Relaxed point defects in ScHf3Co2 (Fd-3m)

Each is one defect in a periodic cell, named by the atoms that it adds and removes. Nearby atoms may have rearranged, and its site needn't be the most stable one. Unless it was free, the lattice is the bulk crystal's, which may come from another functional.

One Sc vacancy (Co32Hf48Sc15, net moment 2 μB), relaxed in r2SCAN:
95
Lattice="0 11.9633 0 -11.9633 0 0 0 0 11.9633" pbc="T T T"
Sc -5.982 0 0
Sc -3.002 3.002 0
Sc 0 5.982 0
Sc -8.962 8.962 0
Co -3.286 0.322 0.322
Co -5.663 2.737 0.276
Co -9.226 6.301 0.276
Co -11.642 8.677 0.322
Hf -7.491 4.472 0.71
Hf -1.493 10.47 0.767
Hf -8.241 1.476 1.476
Hf -0.767 1.493 1.493
Hf -10.488 3.722 1.476
Hf -4.501 5.228 1.516
Hf -6.735 7.463 1.516
Hf -2.256 7.473 1.532
Hf -4.49 9.707 1.532
Hf -10.47 11.196 1.493
Hf -1.532 4.49 2.256
Hf -7.473 10.431 2.256
Co -5.663 0.276 2.737
Co -3.359 2.697 2.697
Co -11.687 6.301 2.737
Co -9.266 8.604 2.697
Sc -3.002 0 3.002
Sc -6.04 2.971 2.971
Sc -8.992 5.923 2.971
Sc 0 8.962 3.002
Co -8.709 3.254 3.254
Co -0.322 11.642 3.286
Co -2.697 9.266 3.359
Hf -10.488 1.476 3.722
Co -6.338 5.625 3.722
Hf -4.503 7.461 3.842
Hf -7.491 0.71 4.472
Hf -1.532 2.256 4.49
Hf -11.253 4.472 4.472
Hf -3.842 4.503 4.503
Hf -1.516 6.735 4.501
Hf -7.461 8.121 4.503
Hf -9.707 10.431 4.49
Hf -5.228 10.447 4.501
Hf -4.501 1.516 5.228
Hf -10.447 7.463 5.228
Co -6.338 3.722 5.625
Co -8.241 5.625 5.625
Co -0.276 9.226 5.663
Co -2.737 11.687 5.663
Sc -8.992 2.971 5.923
Sc 0 0 5.982
Sc -2.971 8.992 6.04
Co -9.226 0.276 6.301
Co -11.687 2.737 6.301
Co -3.722 6.338 6.338
Co -5.625 8.241 6.338
Hf -1.516 4.501 6.735
Hf -7.463 10.447 6.735
Hf -6.735 1.516 7.463
Hf -2.256 1.532 7.473
Hf -4.503 3.842 7.461
Hf -10.447 5.228 7.463
Hf -8.121 7.461 7.461
Hf -0.71 7.491 7.491
Hf -10.431 9.707 7.473
Hf -4.472 11.253 7.491
Hf -7.461 4.503 8.121
Co -5.625 6.338 8.241
Hf -1.476 10.488 8.241
Co -9.266 2.697 8.604
Co -11.642 0.322 8.677
Co -3.254 8.709 8.709
Sc -8.962 0 8.962
Sc 0 3.002 8.962
Sc -2.971 6.04 8.992
Sc -5.923 8.992 8.992
Co -0.276 5.663 9.226
Co -6.301 11.687 9.226
Co -2.697 3.359 9.266
Co -8.604 9.266 9.266
Hf -4.49 1.532 9.707
Hf -10.431 7.473 9.707
Hf -7.473 2.256 10.431
Hf -9.707 4.49 10.431
Hf -5.228 4.501 10.447
Hf -7.463 6.735 10.447
Hf -1.493 0.767 10.47
Hf -1.476 8.241 10.488
Hf -11.196 10.47 10.47
Hf -3.722 10.488 10.488
Hf -10.47 1.493 11.196
Hf -4.472 7.491 11.253
Co -0.322 3.286 11.642
Co -8.677 11.642 11.642
Co -2.737 5.663 11.687
Co -6.301 9.226 11.687
